Relaxed structures from a DFT study of interstitial H at the coincidence interface of B20 CoSi(001) with Ti-terminated TiN(111)

They can include metastable forms and reference structures, such as a clean host or a free molecule. Learned potentials proposed many of the starting structures, and made any amorphous part.

A periodic cell (Co72HN45Si72Ti60), relaxed in r2SCAN with the first 54 atoms held:
250
Lattice="8.7644 0 0 -4.3822 13.1466 0 -0.7296 0.1152 23.0593" pbc="T T T"
N 1.45 0.997 18.618
N 7.294 0.954 18.637
N 2.917 3.534 18.581
N 0.014 3.611 18.566
N 5.823 3.569 18.634
N -1.472 6.168 18.585
N 1.44 6.208 18.599
N 4.365 6.162 18.616
N 4.38 0.949 18.683
N -2.945 8.817 18.679
N -0.006 8.824 18.674
N 2.901 8.774 18.662
N -1.475 11.44 18.699
N -4.361 11.509 18.673
N 1.457 11.472 18.734
Ti 2.895 5.268 19.647
Ti -1.435 2.768 19.661
Ti -1.472 7.897 19.737
Ti 2.973 10.552 19.706
Ti 0.004 0.122 19.779
Ti 2.877 0.099 19.753
Ti 4.371 2.693 19.843
Ti 1.453 2.789 19.82
Ti 5.835 5.296 19.815
Ti -0.015 5.352 19.8
Ti 4.337 7.865 19.83
Ti -2.953 10.542 19.849
Ti 1.444 7.903 19.906
Ti -0.01 10.596 19.942
Ti 1.472 13.241 19.915
Co -0.924 4.048 21.729
Co 3.558 4.154 21.725
Si 2.731 1.835 21.796
Si -1.687 6.347 21.818
Si 2.69 6.474 21.803
Si 6.923 1.785 21.872
Co -0.784 8.612 21.863
Co 3.519 8.699 21.856
Co -0.718 12.825 21.891
Co 3.406 12.785 21.879
Si -1.666 10.73 22
Si 2.469 10.727 22.034
Si 1.313 4.169 22.196
Si -3.056 12.839 22.184
Si 5.69 4.057 22.405
Si -3.041 8.518 22.393
Co 0.435 1.923 22.494
Co 0.453 6.366 22.608
Co 4.849 6.366 22.59
Si 1.326 8.508 22.609
Co 4.795 1.92 22.721
Co -3.926 10.729 22.677
Si 1.307 12.811 22.71
Co 0.402 10.696 22.89
Co -1.032 5.253 0.845
Co 3.333 5.26 0.804
Co 3.31 0.838 0.854
Co 7.761 0.878 0.943
Si -0.13 3.103 0.878
Si 4.189 3.125 0.888
Si -0.158 7.497 0.948
Si 4.248 7.517 0.932
Co -1.062 9.614 0.974
Co 3.351 9.65 1.014
Si 4.254 11.869 1.022
Si -0.195 11.886 1.053
Si 1.209 0.915 1.695
Si 1.213 5.287 1.67
Si 5.587 5.295 1.667
Si 5.573 0.925 1.778
Co 2.079 3.045 1.76
Co 6.48 3.056 1.78
Co -2.301 7.439 1.806
Co 2.093 7.435 1.811
Si -3.178 9.685 1.771
Si 1.204 9.67 1.863
Co -2.308 11.825 1.873
Co 2.091 11.831 1.905
Co -0.111 3.98 3.036
Co 4.264 3.983 3.029
Si 3.379 1.744 3.118
Si 7.782 1.75 3.139
Si -0.986 6.11 3.096
Si 3.403 6.115 3.091
Co -0.126 8.345 3.113
Co 4.271 8.359 3.105
Co -0.124 12.761 3.142
Co 4.277 12.763 3.134
Si -0.996 10.505 3.195
Si 3.408 10.516 3.208
Si 2.022 3.929 3.897
Si 6.407 3.932 3.905
Co 1.157 1.786 3.997
Co 5.529 1.788 3.998
Co 1.151 6.17 3.965
Co 5.532 6.169 3.963
Si -2.352 8.313 3.959
Si 2.033 8.311 3.967
Si -2.367 12.699 3.992
Si 2.022 12.701 4.008
Co -3.225 10.558 4.052
Co 1.147 10.559 4.06
Co 3.341 5.25 5.226
Co -1.037 5.25 5.237
Co 3.335 0.871 5.292
Co 7.731 0.874 5.295
Si -0.172 3.106 5.293
Si 4.207 3.107 5.281
Si -0.164 7.495 5.329
Si 4.227 7.502 5.318
Co -1.044 9.64 5.326
Co 3.344 9.642 5.324
Si -0.173 11.875 5.389
Si 4.219 11.88 5.389
Co 2.067 3.044 6.149
Si 1.197 5.3 6.087
Si 5.595 5.294 6.083
Si 1.188 0.916 6.17
Si 5.588 0.911 6.156
Co 6.465 3.043 6.152
Co -2.306 7.452 6.183
Co 2.069 7.465 6.173
Si -3.173 9.697 6.194
Si 1.206 9.701 6.196
Co -2.312 11.826 6.263
Co 2.081 11.83 6.255
Co -0.115 3.975 7.404
Co 4.277 3.976 7.386
Si 3.396 6.138 7.424
Si 3.379 1.736 7.515
Si -0.99 6.116 7.499
Co -0.115 8.37 7.481
Co 4.28 8.376 7.477
Co -0.095 12.752 7.514
Co 4.269 12.763 7.53
Si 7.781 1.745 7.596
Si -0.988 10.518 7.622
Si 3.403 10.525 7.623
Si 1.991 3.918 8.238
Si 6.438 3.936 8.262
Co 1.135 6.188 8.294
Co 5.537 6.16 8.281
Si 2.037 8.316 8.336
Co 1.115 1.823 8.441
Co 5.568 1.786 8.352
Si -2.334 8.297 8.353
Co 1.159 10.559 8.448
Si -2.388 12.685 8.406
Si 2.059 12.708 8.418
Co -3.243 10.549 8.491
Co 3.307 5.229 9.462
Co 3.33 0.859 9.636
Si 4.218 3.111 9.644
Co -0.994 5.183 9.626
Si 4.231 7.418 9.74
Co 3.369 9.558 9.747
Si -0.115 7.445 9.825
Co -1.002 9.57 9.759
Co 7.735 0.856 9.863
Si -0.157 11.871 9.952
Si -0.14 3.088 10.168
Si 4.229 11.756 10.158
Si 5.359 5.189 10.317
Si 1.236 5.205 10.352
Si 5.46 0.999 10.487
Co 2.193 3.105 10.467
Co 6.324 3.152 10.476
Co -2.32 7.23 10.468
Co 2.111 7.318 10.484
Si 1.229 9.579 10.541
Si 1.267 0.945 10.561
Si -3.155 9.455 10.556
Co -2.291 11.772 10.63
Co 1.993 11.879 10.629
H -1.553 6.371 11.685
Ti 4.391 2.689 12.444
Ti 2.906 5.327 12.419
Ti 4.366 8.027 12.448
Ti 2.909 0.085 12.516
Ti -0.034 5.377 12.516
Ti -0.014 10.627 12.541
Ti -4.394 13.14 12.534
Ti 1.415 2.68 12.605
Ti 7.308 2.655 12.582
Ti 1.453 8.031 12.625
Ti -1.496 8.062 12.562
Ti 2.906 10.576 12.563
Ti 5.903 5.374 12.656
Ti -2.947 10.661 12.711
Ti 1.487 13.159 12.697
N 4.373 4.449 13.633
N -0.015 1.782 13.739
N 2.922 1.829 13.674
N 5.832 1.824 13.725
N -1.444 4.414 13.697
N 1.452 4.478 13.671
N -0.018 7.111 13.693
N 2.918 7.099 13.678
N 5.821 7.153 13.711
N -1.478 9.772 13.749
N -0.017 12.359 13.726
N 4.36 9.718 13.758
N 1.452 9.762 13.778
N 2.929 12.312 13.791
N -2.925 12.394 13.774
Ti 1.455 0.953 14.934
Ti 4.366 0.963 14.943
Ti -0.019 3.597 14.926
Ti 2.935 3.593 14.858
Ti 5.824 3.564 14.886
Ti -1.466 6.215 14.921
Ti 1.461 6.206 14.867
Ti 4.355 6.205 14.87
Ti -2.938 8.846 14.95
Ti 2.917 8.836 14.943
Ti -0.022 8.856 14.943
Ti 7.31 0.944 14.958
Ti -1.444 11.486 14.962
Ti 1.438 11.455 14.966
Ti 4.359 11.483 14.994
N -0.006 5.348 16.148
N 2.916 5.336 16.127
N 5.826 5.339 16.145
N 1.465 2.713 16.154
N 4.373 2.705 16.15
N 7.289 2.706 16.157
N -1.475 7.965 16.185
N 1.445 7.968 16.184
N 4.369 7.958 16.174
N -2.926 10.59 16.222
N -0.012 10.587 16.227
N 2.909 10.578 16.215
N -4.387 13.222 16.204
N -1.457 13.217 16.201
N 1.442 13.213 16.213
Ti 0.008 1.824 17.407
Ti 2.916 1.831 17.417
Ti 5.824 1.816 17.422
Ti 1.442 4.446 17.354
Ti 4.392 4.443 17.398
Ti -1.481 4.469 17.403
Ti -0.002 7.084 17.418
Ti 2.906 7.091 17.418
Ti 5.817 7.078 17.425
Ti -2.932 12.327 17.431
Ti -1.467 9.724 17.484
Ti 1.437 9.72 17.485
Ti 4.374 9.709 17.47
Ti 0.006 12.33 17.506
Ti 2.905 12.357 17.472

A periodic cell (Co72HN45Si72Ti60), relaxed in r2SCAN with the first 54 atoms held:
250
Lattice="8.7644 0 0 -4.3822 13.1466 0 -0.7296 0.1152 23.0593" pbc="T T T"
N 1.45 0.997 18.618
N 7.294 0.954 18.637
N 2.917 3.534 18.581
N 0.014 3.611 18.566
N 5.823 3.569 18.634
N -1.472 6.168 18.585
N 1.44 6.208 18.599
N 4.365 6.162 18.616
N 4.38 0.949 18.683
N -2.945 8.817 18.679
N -0.006 8.824 18.674
N 2.901 8.774 18.662
N -1.475 11.44 18.699
N -4.361 11.509 18.673
N 1.457 11.472 18.734
Ti 2.895 5.268 19.647
Ti -1.435 2.768 19.661
Ti -1.472 7.897 19.737
Ti 2.973 10.552 19.706
Ti 0.004 0.122 19.779
Ti 2.877 0.099 19.753
Ti 4.371 2.693 19.843
Ti 1.453 2.789 19.82
Ti 5.835 5.296 19.815
Ti -0.015 5.352 19.8
Ti 4.337 7.865 19.83
Ti -2.953 10.542 19.849
Ti 1.444 7.903 19.906
Ti -0.01 10.596 19.942
Ti 1.472 13.241 19.915
Co -0.924 4.048 21.729
Co 3.558 4.154 21.725
Si 2.731 1.835 21.796
Si -1.687 6.347 21.818
Si 2.69 6.474 21.803
Si 6.923 1.785 21.872
Co -0.784 8.612 21.863
Co 3.519 8.699 21.856
Co -0.718 12.825 21.891
Co 3.406 12.785 21.879
Si -1.666 10.73 22
Si 2.469 10.727 22.034
Si 1.313 4.169 22.196
Si -3.056 12.839 22.184
Si 5.69 4.057 22.405
Si -3.041 8.518 22.393
Co 0.435 1.923 22.494
Co 0.453 6.366 22.608
Co 4.849 6.366 22.59
Si 1.326 8.508 22.609
Co 4.795 1.92 22.721
Co -3.926 10.729 22.677
Si 1.307 12.811 22.71
Co 0.402 10.696 22.89
Co -1.025 5.254 0.844
Co 3.339 5.261 0.803
Co 3.316 0.839 0.854
Co 7.768 0.878 0.943
Si -0.123 3.104 0.878
Si 4.195 3.127 0.889
Si -0.152 7.499 0.948
Si 4.255 7.519 0.932
Co -1.056 9.615 0.975
Co 3.357 9.651 1.014
Si 4.26 11.871 1.022
Si -0.189 11.888 1.053
Si 1.217 0.917 1.695
Si 1.221 5.289 1.67
Si 5.595 5.297 1.666
Si 5.582 0.927 1.778
Co 2.087 3.047 1.762
Co 6.489 3.058 1.78
Co -2.293 7.441 1.806
Co 2.101 7.437 1.811
Si -3.17 9.688 1.771
Si 1.213 9.672 1.863
Co -2.3 11.827 1.874
Co 2.099 11.832 1.905
Co -0.097 3.982 3.037
Co 4.277 3.985 3.029
Si 3.392 1.746 3.118
Si 7.796 1.753 3.138
Si -0.972 6.113 3.096
Si 3.415 6.117 3.09
Co -0.112 8.347 3.112
Co 4.283 8.361 3.104
Co -0.111 12.763 3.142
Co 4.29 12.765 3.135
Si -0.984 10.508 3.194
Si 3.42 10.519 3.207
Si 2.036 3.932 3.899
Si 6.423 3.935 3.904
Co 1.172 1.79 3.998
Co 5.543 1.79 3.997
Co 1.165 6.173 3.965
Co 5.547 6.171 3.96
Si -2.338 8.317 3.958
Si 2.048 8.314 3.967
Si -2.352 12.703 3.994
Si 2.037 12.704 4.009
Co -3.212 10.561 4.051
Co 1.161 10.562 4.059
Co -1.014 5.254 5.237
Co 3.358 5.253 5.225
Co 3.353 0.875 5.293
Co 7.751 0.878 5.294
Si -0.15 3.111 5.297
Si 4.225 3.11 5.281
Si -0.144 7.499 5.33
Si 4.245 7.505 5.317
Co -1.025 9.644 5.324
Co 3.361 9.645 5.322
Si -0.156 11.879 5.389
Si 4.238 11.884 5.389
Co 6.487 3.046 6.147
Si 1.218 5.308 6.093
Si 5.618 5.296 6.073
Si 1.21 0.922 6.173
Si 5.607 0.915 6.155
Co 2.089 3.05 6.155
Co -2.283 7.457 6.177
Co 2.087 7.468 6.177
Si -3.15 9.701 6.191
Si 1.223 9.704 6.195
Co -2.292 11.83 6.264
Co 2.099 11.834 6.253
Co -0.086 3.984 7.411
Co 4.308 3.98 7.385
Si 3.416 6.139 7.421
Si 3.403 1.741 7.52
Si -0.955 6.13 7.504
Co -0.087 8.374 7.482
Co 4.304 8.383 7.471
Co -4.471 12.767 7.53
Co -0.074 12.756 7.515
Si 7.809 1.75 7.593
Si -0.967 10.518 7.626
Si 3.425 10.531 7.617
Si 2.022 3.928 8.249
Co 5.595 1.788 8.349
Si 6.482 3.934 8.25
Co 1.16 6.2 8.316
Co 5.569 6.166 8.253
Si -2.301 8.301 8.349
Si 2.054 8.32 8.342
Co 1.142 1.829 8.444
Co 1.178 10.563 8.448
Si -2.363 12.688 8.408
Si 2.082 12.71 8.415
Co -3.219 10.553 8.488
Co 3.366 5.235 9.461
Co 3.355 0.861 9.642
Co -0.961 5.197 9.648
Si 4.253 3.116 9.653
Si 4.272 7.443 9.695
Co 3.397 9.573 9.736
Co -0.973 9.555 9.763
Co 7.763 0.859 9.852
Si -0.089 7.411 9.959
Si -0.134 11.87 9.954
Si -0.106 3.092 10.19
Si 5.488 5.18 10.25
Si 4.254 11.76 10.156
Si 1.288 5.209 10.359
Si 5.489 0.997 10.483
Co 2.226 3.107 10.471
Co 6.36 3.139 10.466
Co -2.298 7.229 10.487
Co 2.171 7.326 10.489
Si 1.261 9.584 10.537
Si 1.29 0.946 10.562
Si -3.131 9.452 10.552
Co -2.267 11.766 10.631
Co 2.018 11.884 10.628
H 4.405 6.213 11.852
Ti 4.383 2.674 12.445
Ti 2.901 5.339 12.431
Ti 4.371 7.996 12.443
Ti 2.904 0.079 12.523
Ti -0.041 5.371 12.505
Ti -1.508 8.061 12.53
Ti -0.011 10.624 12.535
Ti -4.396 13.141 12.528
Ti 1.411 2.682 12.607
Ti 7.302 2.661 12.584
Ti 5.852 5.383 12.635
Ti 1.444 8.026 12.622
Ti 2.906 10.572 12.567
Ti -2.954 10.653 12.713
Ti 1.483 13.155 12.7
N 4.369 4.447 13.638
N -0.019 1.781 13.738
N 2.916 1.827 13.676
N 5.83 1.821 13.725
N -1.453 4.418 13.683
N 1.429 4.479 13.676
N -0.034 7.103 13.676
N 2.9 7.105 13.705
N 5.822 7.154 13.712
N -1.481 9.762 13.739
N -0.02 12.353 13.726
N 4.356 9.716 13.762
N 1.448 9.758 13.776
N 2.927 12.312 13.792
N -2.928 12.392 13.774
Ti 1.453 0.952 14.935
Ti 4.361 0.961 14.944
Ti -0.029 3.597 14.928
Ti 2.924 3.588 14.858
Ti 5.823 3.557 14.889
Ti -1.477 6.207 14.891
Ti 1.438 6.203 14.877
Ti 4.346 6.215 14.906
Ti -2.939 8.848 14.95
Ti -0.029 8.848 14.938
Ti 2.91 8.847 14.95
Ti 7.305 0.942 14.956
Ti -1.446 11.48 14.96
Ti 1.433 11.453 14.965
Ti 4.358 11.486 14.995
N 4.368 2.704 16.148
N -0.015 5.348 16.145
N 2.908 5.336 16.131
N 5.823 5.338 16.142
N 1.461 2.712 16.155
N 7.284 2.703 16.159
N -1.478 7.96 16.179
N 1.44 7.968 16.182
N 4.366 7.96 16.18
N -2.927 10.589 16.221
N -0.015 10.585 16.226
N 2.905 10.579 16.216
N -4.389 13.223 16.204
N -1.459 13.214 16.201
N 1.44 13.212 16.213
Ti 0.005 1.825 17.405
Ti 2.915 1.831 17.417
Ti 5.823 1.816 17.42
Ti 1.443 4.445 17.354
Ti 4.389 4.441 17.4
Ti -1.483 4.471 17.398
Ti -0.006 7.085 17.418
Ti 2.902 7.091 17.42
Ti 5.817 7.078 17.425
Ti -2.933 12.326 17.43
Ti -1.468 9.725 17.484
Ti 1.434 9.718 17.484
Ti 4.373 9.705 17.468
Ti 0.004 12.33 17.508
Ti 2.905 12.355 17.471

A periodic cell (Co72HN45Si72Ti60), relaxed in r2SCAN with the first 54 atoms held:
250
Lattice="8.7644 0 0 -4.3822 13.1466 0 -0.7296 0.1152 23.0593" pbc="T T T"
N 1.45 0.997 18.618
N 7.294 0.954 18.637
N 2.917 3.534 18.581
N 0.014 3.611 18.566
N 5.823 3.569 18.634
N -1.472 6.168 18.585
N 1.44 6.208 18.599
N 4.365 6.162 18.616
N 4.38 0.949 18.683
N -2.945 8.817 18.679
N -0.006 8.824 18.674
N 2.901 8.774 18.662
N -1.475 11.44 18.699
N -4.361 11.509 18.673
N 1.457 11.472 18.734
Ti 2.895 5.268 19.647
Ti -1.435 2.768 19.661
Ti -1.472 7.897 19.737
Ti 2.973 10.552 19.706
Ti 0.004 0.122 19.779
Ti 2.877 0.099 19.753
Ti 4.371 2.693 19.843
Ti 1.453 2.789 19.82
Ti 5.835 5.296 19.815
Ti -0.015 5.352 19.8
Ti 4.337 7.865 19.83
Ti -2.953 10.542 19.849
Ti 1.444 7.903 19.906
Ti -0.01 10.596 19.942
Ti 1.472 13.241 19.915
Co -0.924 4.048 21.729
Co 3.558 4.154 21.725
Si 2.731 1.835 21.796
Si -1.687 6.347 21.818
Si 2.69 6.474 21.803
Si 6.923 1.785 21.872
Co -0.784 8.612 21.863
Co 3.519 8.699 21.856
Co -0.718 12.825 21.891
Co 3.406 12.785 21.879
Si -1.666 10.73 22
Si 2.469 10.727 22.034
Si 1.313 4.169 22.196
Si -3.056 12.839 22.184
Si 5.69 4.057 22.405
Si -3.041 8.518 22.393
Co 0.435 1.923 22.494
Co 0.453 6.366 22.608
Co 4.849 6.366 22.59
Si 1.326 8.508 22.609
Co 4.795 1.92 22.721
Co -3.926 10.729 22.677
Si 1.307 12.811 22.71
Co 0.402 10.696 22.89
Co -1.03 5.251 0.845
Co 3.334 5.258 0.804
Co 3.312 0.835 0.853
Co 7.764 0.875 0.942
Si -0.128 3.101 0.877
Si 4.19 3.124 0.888
Si -0.157 7.494 0.949
Si 4.249 7.514 0.933
Co -1.06 9.611 0.974
Co 3.353 9.647 1.014
Si 4.255 11.866 1.022
Si -0.194 11.883 1.052
Si 1.212 0.911 1.694
Si 1.215 5.284 1.671
Si 5.589 5.292 1.666
Si 5.576 0.921 1.777
Co 2.082 3.042 1.76
Co 6.484 3.053 1.78
Co -2.299 7.434 1.807
Co 2.095 7.431 1.812
Si -3.176 9.68 1.771
Si 1.206 9.664 1.863
Co -2.306 11.819 1.872
Co 2.094 11.825 1.904
Co -0.107 3.976 3.037
Co 4.268 3.979 3.028
Si 3.383 1.738 3.114
Si 7.786 1.745 3.136
Si -0.982 6.105 3.1
Si 3.405 6.11 3.093
Co -0.122 8.339 3.115
Co 4.274 8.352 3.107
Co -0.119 12.753 3.14
Co 4.281 12.756 3.133
Si -0.993 10.497 3.195
Si 3.411 10.508 3.209
Si 2.026 3.924 3.897
Si 6.413 3.927 3.905
Co 1.161 1.779 3.994
Co 5.534 1.781 3.994
Co 1.154 6.163 3.969
Co 5.537 6.161 3.964
Si -2.349 8.305 3.961
Si 2.036 8.301 3.97
Si -2.362 12.689 3.99
Si 2.026 12.691 4.006
Co -3.221 10.546 4.052
Co 1.151 10.548 4.06
Co -1.027 5.242 5.244
Co 3.343 5.244 5.229
Co 3.345 0.861 5.283
Co 7.739 0.863 5.287
Si -0.163 3.1 5.295
Si 4.214 3.1 5.275
Si -0.159 7.485 5.335
Si 4.231 7.491 5.324
Co -1.039 9.627 5.326
Co 3.348 9.628 5.325
Si -0.168 11.862 5.386
Si 4.224 11.866 5.385
Si 5.593 0.897 6.146
Co 2.077 3.039 6.14
Co 6.473 3.035 6.148
Si 1.201 5.293 6.099
Si 5.601 5.286 6.081
Si 1.2 0.899 6.155
Co -2.301 7.441 6.186
Co 2.072 7.451 6.183
Si -3.167 9.681 6.197
Si 1.21 9.685 6.198
Co -2.304 11.808 6.257
Co 2.087 11.814 6.25
Co -0.113 3.961 7.425
Co 4.285 3.968 7.38
Si 3.399 6.129 7.437
Si 3.394 1.721 7.501
Si -0.979 6.117 7.514
Co -0.104 8.357 7.487
Co 4.288 8.362 7.485
Co -0.086 12.736 7.509
Co 4.276 12.744 7.52
Si 7.784 1.72 7.569
Si -0.983 10.498 7.626
Si 3.408 10.507 7.625
Si 2.015 3.91 8.226
Co 5.575 1.768 8.34
Si 6.438 3.929 8.256
Co 5.544 6.146 8.28
Co 1.134 6.179 8.325
Co 1.146 1.784 8.392
Si -2.322 8.277 8.365
Si 2.036 8.295 8.354
Co 1.164 10.541 8.45
Si -2.379 12.661 8.399
Si 2.066 12.688 8.41
Co -3.238 10.534 8.494
Co 3.327 5.209 9.472
Co 3.335 0.84 9.622
Si 4.235 3.095 9.641
Co -1.002 5.192 9.652
Co 7.746 0.847 9.836
Si 4.247 7.395 9.757
Co -0.992 9.543 9.766
Co 3.376 9.542 9.752
Si -0.146 3.066 9.891
Si -0.153 11.854 9.945
Si -0.116 7.39 9.985
Si 4.236 11.743 10.165
Si 5.405 5.173 10.319
Co 2.196 3.064 10.434
Si 1.246 5.155 10.365
Si 1.263 0.947 10.55
Si 5.463 0.977 10.474
Co 6.346 3.113 10.459
Co -2.327 7.208 10.504
Co 2.136 7.29 10.499
Si 1.238 9.57 10.541
Si -3.148 9.437 10.555
Co -2.284 11.762 10.629
Co 1.998 11.873 10.624
H -0.043 3.579 11.912
Ti 4.385 2.683 12.434
Ti 2.907 5.335 12.42
Ti 2.906 0.093 12.511
Ti -0.04 5.397 12.536
Ti 4.364 8.024 12.455
Ti -1.503 8.06 12.533
Ti -0.011 10.634 12.537
Ti -4.396 13.146 12.532
Ti 1.415 2.704 12.599
Ti 7.302 2.667 12.576
Ti 1.443 8.028 12.626
Ti 2.904 10.579 12.563
Ti 5.894 5.38 12.656
Ti -2.948 10.662 12.705
Ti 1.486 13.167 12.698
N 4.379 4.456 13.626
N -0.016 1.792 13.738
N 2.926 1.832 13.678
N 5.823 1.825 13.73
N -1.453 4.429 13.708
N 1.45 4.497 13.681
N -0.027 7.13 13.701
N 2.914 7.106 13.683
N 5.823 7.158 13.701
N -1.479 9.768 13.739
N -0.019 12.363 13.722
N 4.358 9.721 13.756
N 1.449 9.764 13.777
N 2.928 12.315 13.789
N -2.926 12.397 13.77
Ti 1.457 0.956 14.931
Ti 4.36 0.967 14.939
Ti -0.022 3.605 14.945
Ti 2.934 3.6 14.858
Ti 5.823 3.567 14.888
Ti -1.475 6.228 14.913
Ti 1.46 6.219 14.879
Ti 4.355 6.214 14.874
Ti -2.939 8.846 14.943
Ti 2.916 8.841 14.941
Ti -0.026 8.855 14.938
Ti 7.308 0.943 14.959
Ti -1.445 11.488 14.96
Ti 1.436 11.459 14.965
Ti 4.358 11.485 14.99
N 4.37 2.706 16.15
N 2.916 5.339 16.127
N 5.825 5.342 16.145
N 1.467 2.715 16.155
N 7.286 2.706 16.16
N -0.009 5.355 16.152
N -1.478 7.969 16.186
N 1.443 7.974 16.188
N 4.368 7.962 16.175
N -2.927 10.592 16.22
N -0.014 10.591 16.226
N 2.908 10.581 16.214
N -4.387 13.224 16.2
N -1.458 13.218 16.2
N 1.442 13.215 16.213
Ti 0.007 1.827 17.405
Ti 2.914 1.833 17.416
Ti 5.825 1.817 17.419
Ti 1.443 4.447 17.357
Ti 4.391 4.444 17.399
Ti -1.483 4.471 17.403
Ti -0.003 7.084 17.417
Ti 2.905 7.092 17.418
Ti 5.816 7.08 17.425
Ti -2.933 12.329 17.429
Ti -1.468 9.726 17.483
Ti 1.435 9.721 17.484
Ti 4.374 9.71 17.469
Ti 0.005 12.331 17.507
Ti 2.906 12.357 17.472
